Relaxed surfaces of CuC2N3 (Cmcm)

Miller indices refer to the conventional cell with roughly a = 3.5 Å, b = 5.9 Å, c = 15.8 Å. A slab's termination, or an adsorbate's site, needn't be the most stable one. Unless it was free, the lattice is the bulk crystal's, which may come from another functional.

A (110) slab (24 C, 12 Cu and 36 N atoms), relaxed in r2SCAN+rVV10 with the first 38 atoms held:
72
Lattice="6.7 0 0 0 15.6106 0 0 0 21.6239" pbc="T T F"
N 1.756 3.903 6.542
N 5.106 3.903 6.542
N 1.626 11.708 6.512
N 4.976 11.708 6.512
C 2.322 2.757 6.648
C 5.672 2.757 6.648
C 2.322 5.049 6.648
C 5.672 5.049 6.648
C 1.062 10.563 6.631
C 4.412 10.563 6.631
C 1.062 12.853 6.631
C 4.412 12.853 6.631
N 2.683 1.651 6.729
N 6.033 1.651 6.729
N 2.683 6.155 6.729
N 6.033 6.155 6.729
N 0.7 9.457 6.721
N 4.05 9.457 6.721
N 0.7 13.959 6.721
N 4.05 13.959 6.721
Cu 0.016 -0.001 6.871
Cu 3.366 -0.001 6.871
Cu 0.016 7.807 6.871
Cu 3.366 7.807 6.871
N 3.341 11.708 9.547
N 6.691 11.708 9.547
Cu 1.696 0 9.562
Cu 5.046 0 9.562
Cu 1.696 7.805 9.562
Cu 5.046 7.805 9.562
N 2.387 9.46 9.558
N 5.737 9.46 9.558
C 2.76 10.564 9.554
C 6.11 10.564 9.554
C 2.76 12.852 9.554
C 6.11 12.852 9.554
N 2.387 13.956 9.558
N 5.737 13.956 9.558
N 1.005 1.655 9.56
N 4.355 1.654 9.561
C 0.632 2.759 9.562
C 3.982 2.758 9.563
N 0.051 3.903 9.565
N 3.401 3.903 9.565
C 0.632 5.047 9.564
C 3.983 5.047 9.563
N 1.006 6.15 9.562
N 4.356 6.15 9.561
Cu 0.035 0.019 12.243
Cu 0.027 7.823 12.244
Cu 3.383 7.826 12.243
Cu 3.373 0.02 12.252
N 2.694 1.673 12.397
N 6.048 1.67 12.39
N 2.699 6.175 12.393
N 6.045 6.171 12.396
N 0.71 9.475 12.391
N 4.064 9.479 12.389
N 0.715 13.977 12.394
N 4.058 13.98 12.402
C 2.334 2.779 12.482
C 5.686 2.775 12.478
C 2.335 5.07 12.48
C 5.683 5.066 12.481
C 1.072 10.58 12.478
C 4.425 10.584 12.477
C 1.076 12.871 12.479
C 4.424 12.875 12.483
N 1.77 3.925 12.596
N 5.119 3.92 12.596
N 1.639 11.725 12.593
N 4.989 11.73 12.592

A (110) slab (16 C, 8 Cu and 24 N atoms), relaxed in r2SCAN+rVV10:
48
Lattice="3.35 0 0 0 15.6106 0 0 0 24.5369" pbc="T T F"
N 1.587 11.708 7.564
C 1.041 10.565 7.762
C 1.041 12.851 7.762
N 0.687 9.463 7.907
N 0.687 13.953 7.907
C 2.325 2.756 8.028
N 1.755 3.903 7.972
C 2.325 5.05 8.028
N 2.687 1.648 8.076
N 2.687 6.158 8.076
Cu 0.012 7.817 8.146
Cu 0.012 15.598 8.146
N 3.326 11.708 10.582
N 2.388 9.459 10.75
C 2.754 10.564 10.685
C 2.754 12.852 10.685
N 2.388 13.957 10.75
Cu 1.701 0.002 10.798
Cu 1.701 7.804 10.798
N 1.013 1.654 10.912
C 0.642 2.758 10.946
C 0.642 5.047 10.946
N 1.013 6.151 10.912
N 0.063 3.903 11.001
N 1.673 11.708 13.536
N 0.724 9.459 13.625
C 1.095 10.563 13.591
C 1.095 12.853 13.591
N 0.724 13.957 13.625
Cu 0.036 -0.002 13.739
Cu 0.036 7.807 13.739
N 2.699 1.654 13.787
N 2.699 6.151 13.787
C 2.332 2.758 13.852
C 2.332 5.047 13.852
N 1.76 3.903 13.955
Cu 1.725 0.012 16.391
Cu 1.725 7.793 16.391
N 2.399 9.453 16.461
C 2.761 10.561 16.509
C 2.761 12.855 16.509
N 2.399 13.963 16.461
N 1.05 1.658 16.63
N 1.05 6.148 16.63
N 3.332 11.708 16.565
C 0.696 2.76 16.774
C 0.696 5.046 16.774
N 0.15 3.903 16.973

A (100) slab (28 C, 14 Cu and 42 N atoms), relaxed in r2SCAN+rVV10:
84
Lattice="5.7906 0 0 0 15.6106 0 0 0 24.2513" pbc="T T F"
N 4.185 3.903 6.909
N 1.605 11.708 6.909
C 4.742 2.755 7.036
C 4.742 5.05 7.036
C 1.048 10.56 7.036
C 1.048 12.855 7.036
N 5.107 1.65 7.129
N 5.107 6.155 7.129
N 0.684 9.456 7.129
N 0.684 13.96 7.129
Cu 0 0 7.292
Cu 0 7.805 7.292
C 1.839 2.76 8.72
N 1.257 3.903 8.677
C 1.839 5.045 8.72
C 3.952 10.565 8.72
N 4.534 11.708 8.677
C 3.952 12.851 8.72
Cu 2.895 0 8.814
N 2.213 1.656 8.754
N 2.213 6.149 8.754
Cu 2.895 7.805 8.814
N 3.577 9.462 8.754
N 3.577 13.954 8.754
Cu 0 0 10.418
N 5.105 1.656 10.443
C 4.729 2.759 10.43
N 4.146 3.903 10.41
C 4.729 5.046 10.43
N 5.105 6.149 10.443
Cu 0 7.805 10.418
N 0.685 9.461 10.443
C 1.062 10.564 10.43
N 1.645 11.708 10.41
C 1.062 12.851 10.43
N 0.685 13.954 10.443
Cu 2.895 0 12.126
N 2.206 1.655 12.126
C 1.83 2.758 12.126
N 1.248 3.903 12.126
C 1.83 5.047 12.126
N 2.206 6.151 12.126
Cu 2.895 7.805 12.126
N 3.585 9.46 12.126
C 3.96 10.564 12.126
N 4.543 11.708 12.126
C 3.96 12.852 12.126
N 3.585 13.956 12.126
Cu 0 0 13.833
N 5.105 1.656 13.809
C 4.729 2.759 13.822
N 4.146 3.903 13.841
C 4.729 5.046 13.822
N 5.105 6.149 13.809
Cu 0 7.805 13.833
N 0.685 9.461 13.809
C 1.062 10.564 13.822
N 1.645 11.708 13.841
C 1.062 12.851 13.822
N 0.685 13.954 13.809
Cu 2.895 0 15.437
Cu 2.895 7.805 15.437
N 2.213 1.656 15.498
C 1.839 2.76 15.531
C 1.839 5.045 15.531
N 2.213 6.149 15.498
N 3.577 9.462 15.498
C 3.952 10.565 15.531
C 3.952 12.851 15.531
N 3.577 13.954 15.498
N 1.257 3.903 15.574
N 4.534 11.708 15.574
Cu 0 0 16.96
Cu 0 7.805 16.96
N 5.107 1.65 17.123
N 5.107 6.155 17.123
N 0.684 9.456 17.123
N 0.684 13.96 17.123
C 4.742 2.755 17.215
C 4.742 5.05 17.215
C 1.048 10.56 17.215
C 1.048 12.855 17.215
N 4.185 3.903 17.342
N 1.605 11.708 17.342

A (010) slab (16 C, 8 Cu and 24 N atoms), relaxed in r2SCAN+rVV10:
48
Lattice="3.3704 0 0 0 15.6106 0 0 0 26.1218" pbc="T T F"
N 0 11.708 7.026
C 0 10.57 7.61
C 0 12.846 7.61
N 0 9.479 8.024
N 0 13.937 8.024
Cu 0 7.864 8.806
Cu 0 15.552 8.806
N 0 1.632 9.379
N 0 6.173 9.379
C 0 2.747 9.721
C 0 5.058 9.721
N 1.685 11.708 9.965
N 0 3.903 10.278
C 1.685 10.564 10.542
C 1.685 12.852 10.542
N 1.685 9.46 10.916
N 1.685 13.956 10.916
Cu 1.685 0.009 11.577
Cu 1.685 7.796 11.577
N 1.685 1.66 12.274
N 1.685 6.145 12.274
C 1.685 2.76 12.658
C 1.685 5.045 12.658
N 0 11.708 12.878
N 1.685 3.903 13.244
C 0 10.565 13.463
C 0 12.85 13.463
N 0 9.465 13.848
N 0 13.951 13.848
Cu 0 7.814 14.545
Cu 0 15.601 14.545
N 0 1.654 15.206
N 0 6.151 15.206
C 0 2.759 15.58
C 0 5.046 15.58
N 1.685 11.708 15.844
N 0 3.903 16.157
C 1.685 10.553 16.401
C 1.685 12.863 16.401
N 1.685 9.438 16.743
N 1.685 13.978 16.743
Cu 1.685 0.059 17.315
Cu 1.685 7.747 17.315
N 1.685 1.673 18.098
N 1.685 6.132 18.098
C 1.685 2.764 18.512
C 1.685 5.041 18.512
N 1.685 3.903 19.096

A (100) slab (28 C, 14 Cu and 42 N atoms), relaxed in r2SCAN+rVV10:
84
Lattice="5.826 0 0 0 15.6106 0 0 0 27.05" pbc="T T F"
N 4.249 3.903 8.277
C 4.801 2.755 8.424
C 4.801 5.05 8.424
N 1.631 11.708 8.379
N 5.164 1.651 8.531
N 5.164 6.154 8.531
C 1.071 10.56 8.493
C 1.071 12.856 8.493
N 0.704 9.456 8.577
N 0.704 13.96 8.577
Cu 0.02 0.002 8.718
Cu 0.02 7.803 8.718
N 1.302 3.903 10.039
N 2.256 1.656 10.14
C 1.882 2.76 10.097
C 1.882 5.045 10.097
N 2.256 6.149 10.14
N 4.577 11.708 10.137
Cu 2.937 0.001 10.228
Cu 2.937 7.805 10.228
N 3.619 9.461 10.19
C 3.995 10.565 10.166
C 3.995 12.851 10.166
N 3.619 13.954 10.19
Cu 0.03 0 11.83
N 5.171 1.656 11.829
C 4.795 2.759 11.803
N 4.213 3.903 11.764
C 4.795 5.046 11.803
N 5.171 6.149 11.829
Cu 0.03 7.805 11.83
N 0.715 9.461 11.877
C 1.091 10.564 11.874
N 1.674 11.708 11.869
C 1.091 12.852 11.874
N 0.715 13.955 11.877
Cu 2.948 0 13.525
N 2.26 1.655 13.5
C 1.884 2.758 13.49
N 1.302 3.903 13.474
C 1.884 5.047 13.49
N 2.26 6.15 13.5
Cu 2.948 7.805 13.525
N 3.637 9.46 13.55
N 3.637 13.956 13.55
C 4.013 10.564 13.56
N 4.594 11.708 13.576
C 4.013 12.852 13.56
Cu 0.041 0 15.22
N 5.182 1.656 15.173
C 4.805 2.759 15.176
N 4.222 3.903 15.181
C 4.805 5.046 15.176
N 5.182 6.149 15.173
Cu 0.041 7.805 15.22
N 0.726 9.461 15.221
C 1.102 10.564 15.247
C 1.102 12.852 15.247
N 0.726 13.954 15.221
N 1.684 11.708 15.286
Cu 2.959 -0.001 16.822
Cu 2.959 7.806 16.822
N 2.277 1.656 16.86
C 1.902 2.76 16.884
N 1.319 3.903 16.913
C 1.902 5.045 16.884
N 2.277 6.149 16.86
N 3.641 9.461 16.91
N 3.641 13.954 16.91
C 4.015 10.565 16.953
N 4.595 11.708 17.011
C 4.015 12.851 16.953
Cu 0.051 7.807 18.332
Cu 0.051 15.608 18.332
N 5.192 1.65 18.473
N 5.192 6.155 18.473
N 0.733 9.457 18.519
N 0.733 13.959 18.519
C 4.826 2.755 18.557
C 4.826 5.05 18.557
C 1.095 10.561 18.626
C 1.095 12.855 18.626
N 4.265 3.903 18.671
N 1.648 11.708 18.773
